Relaxed surfaces of ScTi4GaNb2O16 (P2)

Miller indices refer to the conventional cell with roughly a = 9.3 Å, b = 5.6 Å, c = 5.0 Å, beta = 90.2°. A slab's termination, or an adsorbate's site, needn't be the most stable one. Unless it was free, the lattice is the bulk crystal's, which may come from another functional.

A (21-1) slab (4 Ga, 8 Nb, 64 O, 4 Sc and 16 Ti atoms), relaxed in r2SCAN with the first 39 atoms held:
96
Lattice="7.4733 0 0 0.8799 11.8574 0 0 0 26.1027" pbc="T T F"
O 6.212 3.354 11.008
O 2.868 9.247 10.957
Ti 5.32 5.036 11.419
Ti 7.49 8.069 11.439
Ti 1.985 10.943 11.393
O 7.29 0.558 11.547
Ti 3.299 2.086 11.503
O 4.061 6.514 11.576
O 7.725 9.873 11.72
O 3.667 3.879 11.751
Nb 7.639 2.423 11.91
Sc 2.213 5.386 11.856
Nb 4.349 8.399 11.863
Ga 6.406 11.324 11.867
O 4.665 1.172 12.333
O 1.366 7.23 12.382
O 4.956 10.236 12.535
O 0.717 4.261 12.636
O 6.118 7.851 12.746
O 1.899 1.886 12.862
O 2.329 10.876 13.241
O 5.631 4.993 13.321
O 6.71 2.461 13.67
O 3.504 8.398 13.658
O 2.913 5.675 13.904
O 7.042 11.568 13.852
Ti 5.279 1.407 14.288
Ti 2.021 7.357 14.315
Ti 4.191 10.39 14.335
O 3.991 2.879 14.443
Ti 7.473 4.407 14.398
O 0.762 8.835 14.471
O 3.546 0.337 14.615
O 7.841 6.2 14.646
Ga 2.226 1.787 14.763
Nb 4.339 4.744 14.806
Sc 6.387 7.707 14.752
Nb 1.05 10.72 14.758
O 1.366 3.493 15.228
O 1.414 6.237 7.548
O 4.741 0.385 7.67
O 2.489 3.862 7.948
O 6.568 9.83 7.926
O 1.988 1.147 7.997
O 6.107 7.062 7.963
O 7.266 4.167 8.491
Ti 5.334 8.706 8.523
O 3.891 10.1 8.506
O 6.916 1.546 8.643
Ti 1.211 2.786 8.583
Ti 3.044 5.63 8.606
O 3.473 7.582 8.572
Nb 7.532 6.151 8.748
Ti 7.222 11.515 8.682
Nb 3.332 0.179 8.813
Sc 5.551 3.02 9.034
Ga 2.289 8.975 9.118
O 1.324 10.657 9.318
O 4.599 4.871 9.382
O 0.736 7.93 9.641
O 3.964 1.957 9.75
O 1.857 5.563 9.926
O 6.042 11.439 10.039
O 5.598 8.603 10.363
O 1.446 2.714 10.452
O 6.715 6.064 10.742
O 2.463 0.132 10.757
O 5.57 9.556 15.301
O 0.826 0.695 15.452
O 4.951 6.54 15.557
O 6.132 4.16 15.74
O 2.875 10.149 15.67
O 5.649 1.338 16.119
O 2.379 7.368 16.162
O 3.447 4.752 16.569
O 7.73 10.72 16.554
O 7.109 8.003 16.894
O 2.883 2.064 16.968
Ti 1.899 3.664 17.019
Ti 6.081 9.621 17.074
Ti 0.153 0.715 17.389
Ti 4.345 6.567 17.445
O 0.347 2.662 17.644
Ga 6.494 4.132 17.63
O 0.774 5.137 17.621
Nb 4.663 1.31 17.687
Nb 1.329 7.189 17.691
O 4.64 8.519 17.691
Sc 3.116 10.036 17.692
O 5.012 11.08 17.676
O 5.634 5.689 18.215
O 2.312 11.776 18.236
O 5.101 2.977 18.292
O 1.673 8.796 18.492
O 6.187 0.595 18.563
O 2.876 6.464 18.563

A (100) slab (4 Ga, 8 Nb, 64 O, 4 Sc and 16 Ti atoms), relaxed in r2SCAN:
96
Lattice="4.9655 0 0 0 11.1702 0 0 0 33.4039" pbc="T T F"
Ti 2.513 9.111 7.844
O 1.852 1.932 8.31
O 4.32 3.551 8.276
O 4.212 9.112 8.346
Ga 0.098 1.978 8.361
O 1.796 7.724 8.468
O 4.066 0.524 8.596
O 1.611 10.439 8.583
O 1.709 5.108 8.681
O 4.109 6.293 8.765
Nb 0.066 4.856 9.46
Ti 2.514 0.999 9.707
Ti 2.526 6.439 9.788
Nb 4.921 10.135 9.859
O 0.834 0.619 10.584
O 0.949 6.216 10.808
O 3.331 10.52 10.795
O 3.271 2.186 10.86
O 0.885 3.474 10.92
O 3.372 4.965 10.859
O 3.278 7.831 11.003
O 0.888 9.056 11.036
Ti 2.396 3.783 11.916
Sc 4.957 1.851 12.058
Sc 4.958 7.333 12.118
Ti 2.528 9.153 12.204
O 1.738 2.183 13.118
O 4.088 3.482 13.097
O 1.744 7.773 13.228
O 4.132 9.084 13.161
O 1.574 4.931 13.287
O 1.612 10.53 13.305
O 4.054 0.618 13.407
O 4.028 6.176 13.472
Nb 4.94 4.604 14.338
Ti 2.489 1.061 14.36
Ti 2.471 6.573 14.545
Nb 0.049 10.271 14.465
O 0.84 0.648 15.426
O 3.272 4.888 15.49
O 0.843 6.209 15.455
O 3.313 10.46 15.49
O 3.305 2.132 15.63
O 0.823 3.422 15.637
O 3.333 7.694 15.69
O 0.865 9.01 15.666
Ga 4.93 1.834 16.685
Ti 2.438 3.704 16.676
Ga 0.028 7.419 16.719
Ti 2.519 9.289 16.728
O 1.625 2.109 17.714
O 4.093 3.425 17.738
O 1.653 7.717 17.774
O 4.135 9.007 17.766
O 4.115 0.623 17.949
O 1.645 4.875 17.913
O 1.686 10.473 17.914
O 4.117 6.233 17.978
Ti 2.487 0.988 18.859
Nb 4.908 4.686 18.939
Ti 2.468 6.647 19.044
Nb 0.018 10.189 19.066
O 0.93 0.591 19.932
O 0.904 6.203 19.997
O 3.345 4.945 20.099
O 3.384 10.516 20.117
O 3.214 2.188 20.176
O 0.825 3.499 20.243
O 3.22 7.769 20.285
O 0.869 9.067 20.307
Ti 2.43 3.568 21.2
Sc 0 1.748 21.286
Sc 0.001 7.436 21.346
Ti 2.562 9.368 21.488
O 1.68 2.246 22.401
O 4.07 3.471 22.368
O 1.687 7.771 22.544
O 4.073 9.059 22.484
O 1.585 10.55 22.545
O 4.008 0.631 22.596
O 1.627 4.935 22.609
O 4.124 6.204 22.82
Nb 0.037 4.549 23.544
Ti 2.432 0.854 23.616
Ti 2.444 6.584 23.697
Nb 4.892 10.441 23.944
O 0.849 0.707 24.639
O 3.249 10.694 24.723
O 3.347 4.854 24.821
O 0.892 6.109 24.808
O 3.162 2.139 24.936
Ga 4.86 7.563 25.042
O 0.746 3.527 25.058
O 3.106 7.517 25.094
O 0.638 9.136 25.127
Ti 2.445 3.526 25.56

A (110) slab (3 Ga, 6 Nb, 48 O, 3 Sc and 12 Ti atoms), relaxed in r2SCAN with the first 26 atoms held:
72
Lattice="4.9655 0 0 0.0078 10.807 0 0 0 28.7241" pbc="T T F"
Ga 0.004 4.897 11.711
Ti 2.495 2.557 12.231
O 0.923 1.485 12.366
O 1.644 4.166 12.512
O 0.853 6.627 12.543
O 1.608 9.427 12.632
Nb 4.966 8.311 12.956
Ti 2.487 5.867 13.319
O 4.121 4.827 13.63
O 3.305 7.516 13.71
O 4.05 9.952 13.779
O 3.234 2.085 13.858
Sc 4.966 0.926 14.084
Ti 2.478 9.334 14.664
O 0.848 8.253 14.82
O 1.732 0.185 15.005
O 0.864 2.71 14.998
O 1.669 5.446 14.959
Nb 0.007 4.408 15.312
Ti 2.483 1.933 15.753
O 4.101 0.903 16.088
O 3.365 3.601 16.149
O 4.125 6.085 16.129
O 3.329 8.832 16.218
Ga 4.969 7.783 16.493
Ti 2.495 5.443 17.013
O 2.114 1.59 7.412
O 0.989 9.609 7.49
O 0.981 3.998 7.55
O 1.284 6.84 8.1
Ti 2.032 10.77 8.221
Nb 0.132 5.413 8.363
Ti 2.379 3.034 8.483
O 3.285 4.725 8.671
O 3.885 7.119 8.798
O 4.117 2.099 8.942
Sc 0.127 8.708 9.06
O 3.425 9.966 9.086
Ti 2.489 6.541 9.8
O 1.071 10.724 9.919
O 1.656 2.597 10.108
O 0.877 5.272 10.081
O 1.752 8.164 10.287
Nb 4.907 1.578 10.491
Ti 2.598 9.784 11.02
O 4.124 3.218 11.349
O 4.18 8.821 11.252
O 3.388 0.713 11.367
O 3.345 5.955 11.36
O 0.924 4.374 17.16
O 1.649 7.034 17.249
O 0.857 9.528 17.311
O 1.654 1.498 17.413
Nb 0.06 0.434 17.696
Ti 2.447 8.704 18.188
O 4.125 7.655 18.431
O 4.08 1.986 18.585
O 3.291 4.968 18.621
O 3.527 10.294 18.754
Sc 0.065 3.779 19.037
O 0.949 0.304 19.6
Ti 2.533 1.437 19.628
O 1.685 8.214 19.639
O 1.7 3.028 19.942
O 0.886 5.61 20.022
Nb 4.845 7.234 20.133
Ti 2.704 4.78 20.402
Ga 4.511 10.381 20.556
O 4.027 3.751 20.803
O 3.429 6.382 21.021
O 3.328 0.835 21.094
O 4.693 8.76 21.252

A (010) slab (2 Ga, 4 Nb, 32 O, 2 Sc and 8 Ti atoms), relaxed in r2SCAN with the first 24 atoms held:
48
Lattice="4.9655 0 0 0.0078 9.252 0 0 0 24.8484" pbc="T T F"
O 0.923 1.366 10.226
O 4.125 3.36 10.24
O 0.848 5.892 10.24
O 4.05 7.886 10.226
Ti 2.495 2.354 10.665
Ti 2.478 6.898 10.665
Sc 0 0 11.408
Ga 0.004 4.626 11.429
O 1.644 3.586 11.736
O 3.329 5.666 11.736
O 3.234 1.11 11.813
O 1.74 8.142 11.813
O 4.121 3.575 13.035
O 0.853 5.677 13.035
O 0.864 1.055 13.112
O 4.109 8.197 13.112
Ti 2.487 4.626 13.306
Ti 2.483 0 13.357
Nb 0.007 2.346 14.259
Nb 4.966 6.906 14.259
O 1.669 3.417 14.493
O 3.305 5.835 14.493
O 3.365 1.223 14.558
O 1.608 8.029 14.558
O 3.922 3.476 7.447
O 1.052 5.776 7.447
O 1.098 1.144 7.506
O 3.875 8.108 7.506
Ti 2.487 4.626 7.942
Ti 2.483 0 8.086
Nb 0.015 2.349 8.647
Nb 4.958 6.903 8.647
O 1.608 3.458 8.949
O 3.365 5.794 8.949
O 3.433 1.201 9.028
O 1.54 8.05 9.028
O 4.078 3.374 15.746
O 0.896 5.878 15.746
O 0.912 1.343 15.804
O 4.061 7.908 15.804
Ti 2.46 2.397 16.396
Ti 2.513 6.855 16.396
Ga 0.004 4.626 16.818
Sc 0 0 16.934
O 1.426 3.554 17.35
O 3.548 5.698 17.35
O 3.394 1.27 17.396
O 1.579 7.982 17.396

A (010) slab (8 Ga, 16 Nb, 128 O, 8 Sc and 32 Ti atoms), relaxed in r2SCAN with the first 72 atoms held:
192
Lattice="9.931 0 0 0.0155 18.5039 0 0 0 26.0702" pbc="T T F"
O 0.923 1.366 11.448
O 5.889 1.366 11.448
O 4.05 7.886 11.448
O 9.016 7.886 11.448
O 0.931 10.618 11.448
O 5.896 10.618 11.448
O 4.058 17.138 11.448
O 9.023 17.138 11.448
O 4.125 3.36 11.461
O 9.09 3.36 11.461
O 0.848 5.892 11.461
O 5.814 5.892 11.461
O 4.133 12.612 11.461
O 9.098 12.612 11.461
O 0.856 15.144 11.461
O 5.822 15.144 11.461
Ti 2.495 2.354 11.887
Ti 7.461 2.354 11.887
Ti 2.478 6.898 11.887
Ti 7.444 6.898 11.887
Ti 2.503 11.606 11.887
Ti 7.469 11.606 11.887
Ti 2.486 16.15 11.887
Ti 7.451 16.15 11.887
Sc 0 0 12.63
Sc 4.966 0 12.63
Sc 0.008 9.252 12.63
Sc 4.973 9.252 12.63
Ga 0.004 4.626 12.651
Ga 4.969 4.626 12.651
Ga 0.012 13.878 12.651
Ga 4.977 13.878 12.651
O 3.234 1.11 13.035
O 8.199 1.11 13.035
O 1.644 3.586 12.958
O 6.61 3.586 12.958
O 3.329 5.666 12.958
O 8.294 5.666 12.958
O 1.74 8.142 13.035
O 6.705 8.142 13.035
O 3.242 10.362 13.035
O 8.207 10.362 13.035
O 1.652 12.838 12.958
O 6.618 12.838 12.958
O 3.337 14.918 12.958
O 8.302 14.918 12.958
O 1.747 17.394 13.035
O 6.713 17.394 13.035
O 0.864 1.055 14.334
O 5.83 1.055 14.334
O 4.121 3.575 14.257
O 9.086 3.575 14.257
O 0.853 5.677 14.257
O 5.818 5.677 14.257
O 4.109 8.197 14.334
O 9.075 8.197 14.334
O 0.872 10.307 14.334
O 5.838 10.307 14.334
O 4.128 12.827 14.257
O 9.094 12.827 14.257
O 0.86 14.929 14.257
O 5.826 14.929 14.257
O 4.117 17.449 14.334
O 9.082 17.449 14.334
Ti 2.487 4.626 14.528
Ti 7.452 4.626 14.528
Ti 2.494 13.878 14.528
Ti 7.46 13.878 14.528
Ti 2.483 0 14.579
Ti 7.448 0 14.579
Ti 2.491 9.252 14.579
Ti 7.456 9.252 14.579
O 8.799 1.275 8.113
O 6.106 7.977 8.113
O 8.877 12.769 8.642
O 6.043 14.987 8.642
O 1.323 1.097 8.732
O 5.999 1.196 8.72
O 3.895 3.461 8.685
O 1.079 5.791 8.685
O 8.905 8.056 8.72
O 3.65 8.155 8.732
O 1.045 10.388 8.715
O 6.001 10.544 8.719
O 3.922 12.763 8.67
O 1.066 14.993 8.67
O 8.918 17.212 8.719
O 3.944 17.367 8.715
O 8.971 3.693 8.761
O 5.933 5.559 8.761
Ti 7.714 0.264 9.005
Ti 7.191 8.988 9.005
Ti 7.46 13.878 9.198
Ti 2.487 4.626 9.25
Ti 7.452 4.626 9.297
Ti 2.494 13.878 9.263
Ti 2.415 9.292 9.398
Ti 2.574 18.464 9.398
Nb 9.859 2.218 9.654
Nb 5.045 7.034 9.654
Nb 4.982 2.334 9.802
Nb 9.922 6.918 9.802
Nb 9.834 11.53 9.802
Nb 4.981 11.632 9.806
Nb 9.939 16.124 9.806
Nb 5.086 16.226 9.802
O 1.563 3.384 10.139
O 3.41 5.868 10.139
O 6.611 3.373 10.248
O 8.293 5.879 10.248
O 8.362 10.462 10.158
O 1.607 12.671 10.211
O 6.579 12.735 10.241
O 8.341 15.021 10.241
O 3.382 15.085 10.211
O 6.557 17.294 10.158
O 3.43 10.498 10.301
O 1.558 17.258 10.301
O 3.482 1.196 10.359
O 1.491 8.056 10.359
O 8.422 1.127 10.467
O 6.483 8.125 10.467
Nb 4.822 2.255 15.433
Nb 0.152 6.997 15.433
Nb 9.912 2.285 15.463
Nb 4.992 6.967 15.463
Nb 5.012 11.631 15.456
Nb 9.895 11.585 15.487
Nb 9.907 16.124 15.456
Nb 5.024 16.171 15.487
O 1.588 3.447 15.726
O 3.385 5.805 15.726
O 1.624 12.721 15.747
O 6.591 12.671 15.714
O 3.365 15.035 15.747
O 8.329 15.085 15.714
O 3.323 1.174 15.82
O 8.276 1.253 15.786
O 6.52 3.478 15.759
O 8.384 5.774 15.759
O 6.628 7.998 15.786
O 1.65 8.078 15.82
O 8.339 10.44 15.795
O 6.581 17.316 15.795
O 3.445 10.316 15.866
O 1.544 17.44 15.866
O 4.031 3.356 17.002
O 0.942 5.896 17.002
O 4.086 12.57 17
O 8.966 12.611 17.006
O 5.954 15.145 17.006
O 0.903 15.186 17
O 0.85 1.416 17.089
O 5.838 1.35 17.053
O 8.965 3.303 17.119
O 5.939 5.949 17.119
O 4.123 7.836 17.089
O 9.066 7.902 17.053
O 5.844 10.529 17.088
O 0.908 10.719 17.075
O 4.08 17.037 17.075
O 9.076 17.227 17.088
Ti 7.192 2.657 17.286
Ti 7.712 6.595 17.286
Ti 2.395 2.452 17.644
Ti 2.578 6.8 17.644
Ti 7.47 11.462 17.645
Ti 7.45 16.294 17.645
Sc 4.16 9.71 17.716
Ti 2.229 12.031 17.686
Ti 2.76 15.725 17.686
Sc 0.828 18.045 17.716
Ga 0.072 4.591 18
Ga 4.901 4.66 18
Ga 5.209 13.736 17.994
Ga 9.71 14.02 17.994
Sc 0.133 9.27 18.15
Sc 4.856 18.486 18.15
O 6.364 3.599 18.518
O 8.541 5.653 18.518
O 3.209 1.183 18.593
O 1.765 8.069 18.593
O 6.546 12.669 18.616
O 8.373 15.087 18.616
O 1.431 3.581 18.669
O 3.542 5.671 18.669
O 8.413 10.326 18.651
O 1.219 13.091 18.679
O 3.77 14.665 18.679
O 6.507 17.43 18.651
O 2.972 10.837 18.772
O 2.017 16.919 18.772
